Relaxed structures: Ni on AlAs(001)

The contact is strained to fit the semiconductor's face, in one or more orientations, and the learned potential PET-MAD chose the terminations. DFT then relaxed each cell, with the semiconductor's middle held.

A periodic cell with two interfaces (Al41As34Ni92), relaxed in r2SCAN:
167
Lattice="4.0138 8.0275 0 -8.0275 4.0138 0 -2.5606 -0.8416 32.0942" pbc="T T T"
As -4.014 2.007 0
As 0 2.007 0
As -4.014 6.021 0
As 0 6.021 0
As -4.014 10.034 0
Al -2.007 2.007 1.419
Al -6.021 6.021 1.419
Al -2.007 6.021 1.419
Al 2.007 6.021 1.419
Al -2.007 10.034 1.419
As -6.021 4.014 2.838
As -2.007 4.014 2.838
As -6.021 8.028 2.838
As -2.007 8.027 2.838
As 2.007 8.027 2.838
Al -8.028 4.014 4.257
Al -4.014 4.014 4.257
Al 0 4.014 4.257
Al -4.014 8.027 4.257
Al 0 8.027 4.257
As -3.986 6.024 5.608
As -4.041 1.972 5.694
As 0.003 1.992 5.716
As -0.053 6.033 5.71
As -3.994 10.071 5.673
Al -5.951 6.075 7.04
Al 1.999 6.095 7.034
Al -2.034 1.933 7.103
Al -2.077 6.007 7.145
Al -2.026 10.032 7.162
As -5.726 8.099 8.33
As -5.543 4.11 8.442
As -2.244 3.949 8.459
As -2.416 7.997 8.593
As 1.978 7.978 8.653
Ni -3.872 3.692 10.127
Ni -4.232 8.425 10.106
Ni -6.362 5.574 10.244
Al 0.967 4.08 10.302
Al -3.575 1.148 10.399
Al -0.761 1.494 10.417
Ni -1.556 6.362 10.381
Ni 0.851 6.7 10.374
Ni -4.683 11.065 10.368
Ni -1.348 3.885 10.487
Al -3.998 6.08 10.49
Al -6.286 3.155 10.561
Ni -1.855 8.82 10.588
Ni -2.386 2.497 12.094
Ni -0.177 5.311 12.107
Ni -5.464 7.16 12.067
Ni 1.966 8.117 12.145
Al -5.727 9.637 12.062
Ni -4.787 2.231 12.182
Ni 0.156 2.792 12.165
Ni -7.594 4.356 12.191
Ni -5.114 4.663 12.178
Ni -2.675 4.968 12.168
Ni -2.98 7.439 12.187
Ni -0.481 7.728 12.194
Ni -3.351 9.876 12.161
Ni -1.25 3.892 13.834
Ni -3.418 1.112 13.87
Ni -0.981 1.431 13.863
Ni -6.218 3.266 13.877
Ni -3.733 3.6 13.862
Ni -6.512 5.757 13.862
Ni -4.059 6.072 13.876
Ni -1.588 6.355 13.865
Ni 0.89 6.676 13.877
Ni -6.824 8.232 13.862
Ni -4.38 8.502 13.869
Ni -1.889 8.842 13.857
Ni -4.675 11.002 13.873
Ni -2.046 0.036 15.583
Ni -4.823 2.199 15.57
Ni -2.359 2.509 15.566
Ni 0.107 2.811 15.57
Ni -7.594 4.371 15.575
Ni -5.12 4.67 15.568
Ni -2.648 4.977 15.566
Ni -0.198 5.279 15.568
Ni -5.444 7.132 15.579
Ni -2.965 7.444 15.584
Ni -0.507 7.763 15.587
Ni -5.752 9.609 15.569
Ni -3.276 9.917 15.568
Ni -3.433 1.138 17.299
Ni -0.962 1.419 17.287
Ni -6.202 3.285 17.301
Ni -3.727 3.592 17.294
Ni -1.285 3.9 17.288
Ni -6.514 5.744 17.29
Ni -4.042 6.055 17.305
Ni -1.588 6.363 17.297
Ni 0.892 6.669 17.285
Ni -6.83 8.21 17.287
Ni -4.356 8.534 17.291
Ni -1.903 8.848 17.299
Ni -4.672 10.993 17.283
Ni -2.05 0.03 18.993
Ni -4.804 2.227 19.017
Ni -2.35 2.514 19.03
Ni 0.092 2.805 18.971
Ni -7.592 4.338 18.995
Ni -5.091 4.679 19.012
Ni -0.21 5.291 18.984
Ni -5.429 7.134 18.988
Ni -2.977 7.453 19.01
Ni -0.5 7.761 18.96
Ni -5.744 9.609 19.012
Ni -3.295 9.921 19.024
Ni -2.657 4.968 19.052
Ni -6.848 8.197 20.619
Ni -3.405 1.107 20.727
Ni -0.958 1.391 20.674
Ni -6.177 3.314 20.698
Ni -6.541 5.767 20.663
Ni -1.571 6.392 20.72
Ni 0.812 6.648 20.681
Ni -1.851 8.854 20.667
Ni -1.229 3.909 20.759
Ni -4.059 6.088 20.759
Ni -4.35 8.539 20.769
Ni -4.736 10.965 20.751
Ni -3.732 3.604 20.855
Al -2.179 2.354 22.447
Ni -7.756 4.339 22.443
Al -2.64 5.078 22.44
Ni -7.776 6.775 22.43
Al -6.161 9.493 22.436
Al -3.082 9.992 22.376
Al -5.392 4.822 22.492
Ni -5.454 7.185 22.485
Ni -2.272 -0.181 22.634
Ni -2.788 7.49 22.578
As -0.586 8.579 22.647
Ni -4.497 2.817 23.21
Ni -0.526 6.383 23.264
As -0.767 4.086 23.966
As -4.333 8.314 24.086
As -8.616 3.183 24.194
Al -6.577 7.092 24.756
Al -6.087 3.177 24.975
Al -2.998 3.202 25.034
Al -2.124 7.133 24.955
Al 1.009 7.089 25.016
As -2.593 1.147 26.391
As -6.543 5.194 26.367
As -2.62 5.211 26.447
As -6.593 9.092 26.421
As -2.474 9.183 26.422
Al -4.567 1.165 27.837
Al -8.581 5.179 27.837
Al -4.567 5.179 27.837
Al -0.554 5.179 27.837
Al -4.567 9.193 27.837
As -8.581 3.172 29.256
As -4.567 3.172 29.256
As -0.554 3.172 29.256
As -4.567 7.186 29.256
As -0.554 7.186 29.256
Al -6.574 3.172 30.675
Al -2.561 3.172 30.675
Al -6.574 7.186 30.675
Al -2.561 7.186 30.675
Al 1.453 7.186 30.675

A periodic cell with two interfaces (Al45As45Ni98), relaxed in r2SCAN:
188
Lattice="4.0138 8.0275 0 -8.0275 4.0138 0 -3.7833 -1.6914 37.3759" pbc="T T T"
As -4.014 2.007 0
As 0 2.007 0
As -4.014 6.021 0
As 0 6.021 0
As -4.014 10.034 0
Al -2.007 2.007 1.419
Al -6.021 6.021 1.419
Al -2.007 6.021 1.419
Al 2.007 6.021 1.419
Al -2.007 10.034 1.419
As -6.021 4.014 2.838
As -2.007 4.014 2.838
As -6.021 8.028 2.838
As -2.007 8.027 2.838
As 2.007 8.027 2.838
Al -8.028 4.014 4.257
Al -4.014 4.014 4.257
Al 0 4.014 4.257
Al -4.014 8.027 4.257
Al 0 8.027 4.257
As -0.024 2.019 5.63
As -4.091 2.011 5.675
As -3.945 6.017 5.663
As 0.046 6.018 5.704
As -4.025 10.029 5.699
Al -2.054 2.104 7.009
Al -6.01 5.936 6.967
Al -1.942 6.05 7.133
Al 2.034 6.088 7.164
Al -2.059 9.961 7.162
As -5.93 7.897 8.422
As -1.978 0.182 8.472
As -6.177 4.03 8.504
As -2.112 4.03 8.51
As -1.927 8.002 8.649
Al -0.072 3.637 9.85
Al -4.191 4.254 9.943
Al -3.975 7.439 9.963
Al -8.148 4.62 10.053
Ni -6.105 6.054 10.119
Al 0.152 8.341 10.114
As 1.08 5.888 10.433
Ni -0.192 2.24 11.86
Ni -4.11 5.666 11.865
Ni -4.428 3.133 12.023
Ni -6.437 4.515 12.022
Ni -0.209 4.776 12.028
Ni -2.679 1.366 12.093
Ni -1.117 8.887 12.139
As -3.03 10.293 12.145
As -2.191 3.594 12.211
Ni -8.871 3.802 12.165
As -5.958 7.12 12.23
Ni 0.636 7.148 12.249
Ni -3.558 8.05 12.174
Ni -5.546 9.442 12.151
As -1.733 6.612 12.296
Ni -5.974 3.296 14.113
Ni -3.616 4.135 14.135
Ni -7.88 4.889 14.109
Ni -5.492 5.697 14.105
Ni -7.399 7.33 14.116
Ni -2.248 0.091 14.173
Ni -4.09 1.71 14.164
Ni -1.694 2.461 14.165
Ni -1.242 4.932 14.202
Ni 1.15 5.731 14.195
Ni -3.133 6.541 14.192
Ni -4.994 8.141 14.226
Ni -2.54 8.952 14.228
Ni -4.435 10.5 14.174
Ni -0.688 7.381 14.276
Ni -5.539 1.943 16.149
Ni -7.421 3.531 16.128
Ni -5.034 4.342 16.137
Ni -6.919 5.948 16.116
Ni -3.664 0.355 16.19
Ni -1.259 1.128 16.16
Ni -3.134 2.759 16.15
Ni -0.76 3.547 16.163
Ni -2.65 5.158 16.169
Ni -0.238 5.967 16.192
Ni -4.54 6.751 16.177
Ni -2.12 7.56 16.205
Ni -6.41 8.36 16.169
Ni -3.973 9.162 16.175
Ni -5.839 10.768 16.16
Ni -6.978 2.168 18.129
Ni -4.571 2.971 18.139
Ni -8.845 3.774 18.134
Ni -6.451 4.582 18.119
Ni -4.064 5.384 18.148
Ni -5.391 9.401 18.148
Ni -2.683 1.379 18.153
Ni -2.174 3.784 18.158
Ni 0.225 4.59 18.159
Ni -8.317 6.201 18.153
Ni -1.65 6.188 18.166
Ni -5.946 6.999 18.165
Ni 0.778 6.997 18.155
Ni -3.535 7.787 18.159
Ni -1.095 8.599 18.155
Ni -2.236 0.005 20.138
Ni -4.116 1.613 20.143
Ni -8.388 2.411 20.126
Ni -5.992 3.209 20.125
Ni -3.604 4.012 20.125
Ni -7.853 4.819 20.111
Ni -1.195 4.807 20.145
Ni -5.488 5.627 20.125
Ni 1.23 5.634 20.138
Ni -3.059 6.416 20.139
Ni -0.64 7.23 20.126
Ni -4.939 8.042 20.148
Ni -2.527 8.831 20.125
Ni -1.716 2.408 20.156
Ni -7.349 7.251 20.185
Ni -3.642 0.228 22.138
Ni -5.545 1.819 22.145
Ni -7.4 3.43 22.125
Ni -5.031 4.258 22.102
Ni -9.232 5.042 22.127
Ni -2.62 5.029 22.119
Ni -6.903 5.885 22.142
Ni -0.205 5.86 22.095
Ni -4.482 6.665 22.095
Ni -2.047 7.475 22.107
Ni -3.941 9.082 22.136
Ni -5.765 10.683 22.125
Ni -3.159 2.651 22.177
Ni -0.78 3.434 22.2
Ni -6.325 8.326 22.186
Ni -3.498 7.69 24.033
Al -2.53 1.312 24.097
Ni -6.462 4.493 24.071
Ni 0.182 4.527 24.089
Ni -4.064 5.339 24.088
Al -1.724 6.069 24.114
Al 0.874 6.743 24.138
Al -5.887 6.909 24.137
Ni -4.984 0.417 24.212
Ni -6.936 2.072 24.164
Al -4.664 2.921 24.169
Ni -8.849 3.564 24.166
Ni -8.268 6.113 24.35
Ni -2.212 3.654 24.384
Ni -5.456 9.199 24.913
As -7.758 4.512 26.014
As -3.447 8.76 25.969
As -3.739 4.407 26.131
As -3.72 0.464 26.232
As -8.091 7.728 26.152
Ni -1.693 1.883 26.433
Al -9.75 3.063 26.486
Al -5.831 8.241 27.236
Al -5.774 4.265 27.474
Al -5.707 0.387 27.636
Al -1.883 4.298 27.703
As -9.815 2.185 28.779
As -1.788 2.159 28.832
As -5.73 6.319 28.796
As -1.765 6.379 28.939
As -5.795 2.37 28.987
Al -7.795 6.344 30.198
Al -7.856 2.326 30.28
Al -3.727 2.317 30.298
Al -3.798 6.348 30.312
Al 0.275 6.333 30.279
As -3.776 0.307 31.708
As -3.775 4.33 31.709
As -7.804 4.351 31.679
As -7.787 8.327 31.682
As -3.794 8.358 31.711
Al -5.79 0.316 33.119
Al -9.804 4.329 33.119
Al -5.79 4.329 33.119
Al -1.776 4.329 33.119
Al -5.79 8.343 33.119
As -9.804 2.322 34.538
As -5.79 2.322 34.538
As -1.776 2.322 34.538
As -5.79 6.336 34.538
As -1.776 6.336 34.538
Al -7.797 2.322 35.957
Al -3.783 2.322 35.957
Al -7.797 6.336 35.957
Al -3.783 6.336 35.957
Al 0.23 6.336 35.957

A periodic cell with two interfaces (Al45As40Ni95), relaxed in r2SCAN:
180
Lattice="4.0138 8.0275 0 -8.0275 4.0138 0 1.9877 3.4034 35.6844" pbc="T T T"
As -4.014 2.007 0
As 0 2.007 0
As -4.014 6.021 0
As 0 6.021 0
As -4.014 10.034 0
Al -2.007 2.007 1.419
Al -6.021 6.021 1.419
Al -2.007 6.021 1.419
Al 2.007 6.021 1.419
Al -2.007 10.034 1.419
As -6.021 4.014 2.838
As -2.007 4.014 2.838
As 2.007 4.014 2.838
As -2.007 8.027 2.838
As 2.007 8.027 2.838
Al -4.014 4.014 4.257
Al 0 4.014 4.257
Al -4.014 8.027 4.257
Al 0 8.027 4.257
Al 4.014 8.028 4.257
As 0.105 6.015 5.649
As 0.006 10.036 5.613
As -0.111 2.003 5.653
As -4.028 6.054 5.705
As -3.987 10.006 5.751
Al -6.163 6.002 7.038
Al -1.885 6.061 7.011
Al -2.104 1.982 7.134
Al -1.908 10.069 7.103
Al 2.034 5.907 7.218
As -5.726 4.083 8.441
As -2.098 4.116 8.498
As 1.861 7.948 8.51
As 1.498 3.864 8.611
As -1.6 8.073 8.584
Al -3.946 6.857 8.751
Ni -3.96 4.798 9.998
Ni -0.49 3.951 10.226
Ni 0.198 7.522 10.164
Ni 1.583 5.373 10.418
Ni -3.087 8.342 10.413
Al -4.272 10.525 10.412
Al 0.616 1.751 10.457
Al -2.74 2.675 10.51
Al -1.803 6.083 10.487
Ni -5.31 7.15 10.52
Ni 2.527 8.615 10.533
Ni -0.985 9.631 10.504
Ni -2.212 11.715 10.55
Ni -2.301 4.437 12.133
Ni -0.125 5.724 12.124
Ni -3.566 6.576 12.105
Ni -1.372 7.872 12.143
Ni -1.052 2.309 12.186
Ni 1.041 3.587 12.156
Ni -5.684 5.401 12.171
Ni 1.983 6.93 12.176
Ni -4.768 8.811 12.17
Ni 0.752 9.063 12.179
Ni -2.62 10.022 12.221
Ni -0.457 11.282 12.162
Ni 4.172 8.157 12.265
Ni -1.846 6.177 13.833
Ni 0.648 1.867 13.874
Ni -0.624 4.026 13.862
Ni -3.982 4.923 13.856
Ni 1.548 5.236 13.883
Ni -5.244 7.09 13.858
Ni 0.295 7.38 13.875
Ni -3.097 8.294 13.853
Ni 2.456 8.636 13.876
Ni -0.92 9.557 13.883
Ni -4.326 10.474 13.89
Ni 1.235 10.787 13.875
Ni -2.137 11.733 13.893
Ni 1.089 3.549 15.576
Ni -2.311 4.462 15.575
Ni -5.694 5.398 15.585
Ni -0.161 5.702 15.584
Ni -3.537 6.615 15.577
Ni 2.004 6.938 15.579
Ni -1.392 7.859 15.576
Ni 4.177 8.175 15.568
Ni -4.782 8.78 15.579
Ni 0.774 9.092 15.581
Ni -2.627 10.016 15.574
Ni 2.945 10.337 15.566
Ni -0.451 11.255 15.586
Ni 0.609 1.846 17.294
Ni -0.604 4.008 17.297
Ni -4.005 4.924 17.307
Ni 1.548 5.241 17.303
Ni -1.843 6.156 17.306
Ni -5.248 7.09 17.297
Ni 0.321 7.397 17.293
Ni -3.091 8.321 17.285
Ni 2.48 8.631 17.292
Ni -0.921 9.546 17.289
Ni -4.327 10.497 17.297
Ni 1.256 10.785 17.302
Ni -2.167 11.728 17.296
Ni 1.071 3.553 19.017
Ni -2.278 4.455 19.008
Ni -5.738 5.41 18.999
Ni -0.117 5.719 19.034
Ni -3.551 6.64 18.99
Ni 2.001 6.937 19.033
Ni -1.373 7.851 18.997
Ni 4.135 8.184 19.031
Ni -4.787 8.792 18.996
Ni 0.797 9.081 19.012
Ni -2.617 10.002 18.975
Ni 2.945 10.32 19.021
Ni -0.452 11.232 18.964
Ni -4.016 4.922 20.621
Ni -2.142 11.684 20.607
Ni -0.565 4.013 20.742
Ni -1.852 6.196 20.682
Ni -5.297 7.105 20.683
Ni -3.07 8.324 20.696
Ni -0.889 9.508 20.685
Ni -4.307 10.487 20.687
Ni 1.241 10.815 20.702
Ni 1.589 5.255 20.79
Ni 0.292 7.4 20.797
Ni 2.454 8.622 20.808
Ni 4.582 9.881 20.804
Ni -1.686 13.284 22.329
Ni -2.38 4.563 22.426
Al -0.126 5.637 22.446
Al -3.715 6.62 22.355
Ni -4.659 8.878 22.424
Ni -2.507 10.003 22.359
Al -0.448 11.286 22.425
Al -3.74 12.024 22.448
Ni 0.66 9.142 22.48
Al 2.857 10.536 22.504
Ni 1.253 3.49 22.73
Ni 2.03 6.999 22.674
Ni -1.592 7.599 22.775
As 1.902 5.222 24.243
As 2.121 8.828 24.262
As -2.023 5.762 24.359
As -1.981 9.234 24.383
As -2.121 13.914 24.415
Al -4.059 9.32 25.713
Al 0.086 9.367 25.664
Al -0.034 5.422 25.794
Al -4.074 5.585 25.753
Al 3.978 9.387 25.782
As 0.011 11.459 27.024
As -4.018 11.362 27.138
As -0.082 3.39 27.178
As 0.013 7.432 27.198
As -4.046 7.453 27.296
Al -1.985 11.407 28.518
Al -6.091 7.41 28.618
Al -1.998 7.435 28.624
Al 2.019 7.411 28.596
Al 1.937 11.45 28.578
As -2.03 5.412 30.016
As 1.98 5.41 30.022
As -2.011 9.448 30.012
As 1.986 9.433 30.001
As -2.029 13.403 29.991
Al -0.019 5.41 31.427
Al -4.033 9.424 31.427
Al -0.019 9.424 31.427
Al 3.995 9.424 31.427
Al -0.019 13.438 31.427
As -4.033 7.417 32.846
As -0.019 7.417 32.846
As -4.033 11.431 32.846
As -0.019 11.431 32.846
As 3.995 11.431 32.846
Al -6.04 7.417 34.265
Al -2.026 7.417 34.265
Al 1.988 7.417 34.265
Al -2.026 11.431 34.265
Al 1.988 11.431 34.265

A periodic cell with two interfaces (Al48As54Ni123), relaxed in r2SCAN:
225
Lattice="8.0275 0 0 0 12.0413 0 -2.0391 -2 36.4915" pbc="T T T"
As 0 2.007 0
As 4.014 2.007 0
As 0 6.021 0
As 4.014 6.021 0
As 0 10.034 0
As 4.014 10.034 0
Al 2.007 2.007 1.419
Al 6.021 2.007 1.419
Al 2.007 6.021 1.419
Al 6.021 6.021 1.419
Al 2.007 10.034 1.419
Al 6.021 10.034 1.419
As 2.007 0 2.838
As 6.021 0 2.838
As 2.007 4.014 2.838
As 6.021 4.014 2.838
As 2.007 8.027 2.838
As 6.021 8.027 2.838
Al 0 0 4.257
Al 4.014 0 4.257
Al 0 4.014 4.257
Al 4.014 4.014 4.257
Al 0 8.027 4.257
Al 4.014 8.027 4.257
As 3.999 2.001 5.642
As -0.004 6.026 5.649
As 0.005 2.001 5.677
As 4.048 6.024 5.68
As -0.007 10.031 5.696
As 4.025 10.041 5.693
Al 5.991 2.038 7.044
Al 2.002 5.96 7.033
Al 2.026 1.94 7.081
Al 6.062 6.06 7.11
Al 2.011 10.059 7.101
Al 6.022 10.056 7.139
As 2.046 7.981 8.42
As 5.958 0.061 8.495
As 2.052 3.953 8.456
As 6.063 4.045 8.463
As 1.961 -0.014 8.602
As 6.064 8.048 8.598
Al 0.039 3.756 9.948
Al -0.099 0.418 10.001
Al 4.046 4.247 9.953
Al 3.918 7.572 9.987
Al 3.986 0.011 10.078
Al 0.219 8.008 10.071
Ni 6.043 8.207 11.041
As 1.464 5.843 11.134
As 5.486 2.184 11.157
As 2.051 2.148 11.425
As 6.041 5.822 11.414
As 2.135 9.564 11.398
As 6.139 10.547 11.38
Ni -0.264 2.142 11.756
Ni 3.718 5.846 11.77
Ni 3.956 10.703 12.128
Ni 3.847 3.455 12.231
Ni -0.167 4.559 12.212
Ni 3.851 8.25 12.247
Ni -0.033 9.383 12.166
Ni -0.153 -0.232 12.267
Ni 3.858 0.982 12.271
Ni -0.135 7.035 12.302
Ni 5.723 -0.192 13.399
Ni 1.647 0.981 13.372
Ni 5.745 2.208 13.413
Ni 1.657 3.412 13.364
Ni 5.673 4.605 13.377
Ni 1.723 5.812 13.405
Ni 5.664 7.036 13.362
Ni 1.721 8.216 13.409
Ni 5.753 9.393 13.372
Ni 1.735 10.672 13.383
Ni 3.545 -0.202 14.423
Ni -0.476 1.001 14.408
Ni 3.535 2.215 14.424
Ni -0.483 3.397 14.404
Ni 3.527 4.623 14.402
Ni -0.475 5.801 14.426
Ni 3.538 7.018 14.4
Ni -0.466 8.224 14.434
Ni 3.568 9.433 14.412
Ni -0.446 10.632 14.42
Ni 1.364 -0.196 15.504
Ni 5.371 1.003 15.502
Ni 1.346 2.206 15.49
Ni 5.368 3.414 15.502
Ni 1.358 4.603 15.498
Ni 5.36 5.818 15.48
Ni 1.36 7.015 15.501
Ni 5.375 8.215 15.501
Ni 1.363 9.434 15.495
Ni 5.378 10.623 15.482
Ni -0.813 -0.207 16.546
Ni 3.195 1 16.545
Ni 3.193 3.412 16.548
Ni -0.821 4.608 16.547
Ni 3.19 5.819 16.55
Ni -0.819 7.018 16.544
Ni 3.202 8.226 16.545
Ni -0.825 2.201 16.552
Ni -0.822 9.427 16.558
Ni 3.194 10.633 16.554
Ni 5.037 -0.21 17.619
Ni 1.024 1.002 17.626
Ni 5.034 2.199 17.627
Ni 1.02 3.409 17.624
Ni 5.034 4.611 17.623
Ni 1.021 5.82 17.627
Ni 5.038 7.017 17.623
Ni 1.022 8.229 17.621
Ni 5.035 9.432 17.626
Ni 1.022 10.629 17.629
Ni 2.868 -0.205 18.685
Ni 6.882 0.996 18.678
Ni 2.871 2.202 18.676
Ni 6.879 3.403 18.686
Ni 2.867 4.618 18.684
Ni 6.885 5.818 18.674
Ni 2.869 7.024 18.678
Ni 6.88 8.224 18.686
Ni 2.869 9.432 18.679
Ni 6.882 10.629 18.68
Ni 0.698 2.199 19.75
Ni 4.713 5.822 19.748
Ni 0.697 -0.204 19.761
Ni 4.707 0.993 19.757
Ni 4.71 3.405 19.753
Ni 0.697 4.614 19.75
Ni 0.694 7.027 19.756
Ni 4.71 8.225 19.761
Ni 0.695 9.431 19.768
Ni 4.71 10.631 19.767
Ni 6.548 -0.21 20.806
Ni 2.533 0.989 20.825
Ni 6.547 2.191 20.81
Ni 2.538 3.4 20.8
Ni 6.552 4.621 20.8
Ni 2.534 5.83 20.809
Ni 6.547 7.032 20.824
Ni 2.534 8.231 20.805
Ni 6.553 9.427 20.825
Ni 2.54 10.636 20.825
Ni 4.363 -0.213 21.919
Ni 0.341 0.992 21.904
Ni 4.35 2.189 21.882
Ni 0.352 3.407 21.864
Ni 4.366 4.615 21.863
Ni 0.337 5.832 21.88
Ni 4.355 7.03 21.902
Ni 0.349 8.234 21.92
Ni 4.383 9.425 21.911
Ni 0.369 10.638 21.911
Ni 6.186 0.99 22.935
Ni 2.181 2.213 22.923
Ni 6.203 3.415 22.881
Ni 2.189 4.607 22.881
Ni 6.195 5.809 22.921
Ni 2.172 7.033 22.933
Ni 2.225 9.427 22.901
Ni 6.238 10.636 22.901
Ni 2.193 -0.215 22.983
Ni 6.206 8.236 22.982
Ni 4.011 3.397 24.015
Ni -0.003 4.627 24.014
Ni 4.028 0.969 24.14
Ni -0.03 2.242 24.059
Ni 3.984 5.782 24.058
Ni 0.014 7.053 24.14
Ni 0.017 -0.17 24.158
Ni 4.029 8.194 24.158
Ni 0.081 9.435 24.186
Ni 4.096 10.63 24.187
As 5.851 2.218 24.989
As 1.838 5.807 24.987
As 1.852 1.089 25.072
Ni 1.86 3.472 25.079
Ni 5.874 4.554 25.076
As 5.864 6.938 25.071
As 2.257 9.443 25.172
As 6.273 10.626 25.172
Al 4.011 -0.069 26.375
Al -0.143 4.021 26.435
Al 3.876 4.014 26.435
Al -0.006 8.104 26.374
Al -0.056 0.002 26.588
Al 3.959 8.032 26.588
As 3.967 1.96 27.919
As -0.047 6.075 27.917
As -0.094 2.04 27.978
As 3.92 5.995 27.978
As 0.045 10.013 28.006
As 4.059 10.064 28.006
Al 1.965 1.996 29.357
Al 5.934 2.02 29.397
Al 1.92 6.019 29.397
Al 5.979 6.042 29.356
Al 2.042 10.026 29.431
Al 6.056 10.054 29.431
As 1.976 0.009 30.815
As 5.992 0.021 30.83
As 1.968 4.001 30.804
As 5.982 4.039 30.804
As 1.978 8.017 30.83
As 5.989 8.029 30.815
Al -0.032 0.007 32.234
Al 3.982 0.007 32.234
Al -0.032 4.021 32.234
Al 3.982 4.021 32.234
Al -0.032 8.034 32.234
Al 3.982 8.034 32.234
As -0.032 2.014 33.653
As 3.982 2.014 33.653
As -0.032 6.028 33.653
As 3.982 6.028 33.653
As -0.032 10.041 33.653
As 3.982 10.041 33.653
Al 1.975 2.014 35.072
Al 5.988 2.014 35.072
Al 1.975 6.028 35.072
Al 5.988 6.028 35.072
Al 1.975 10.041 35.072
Al 5.988 10.041 35.072
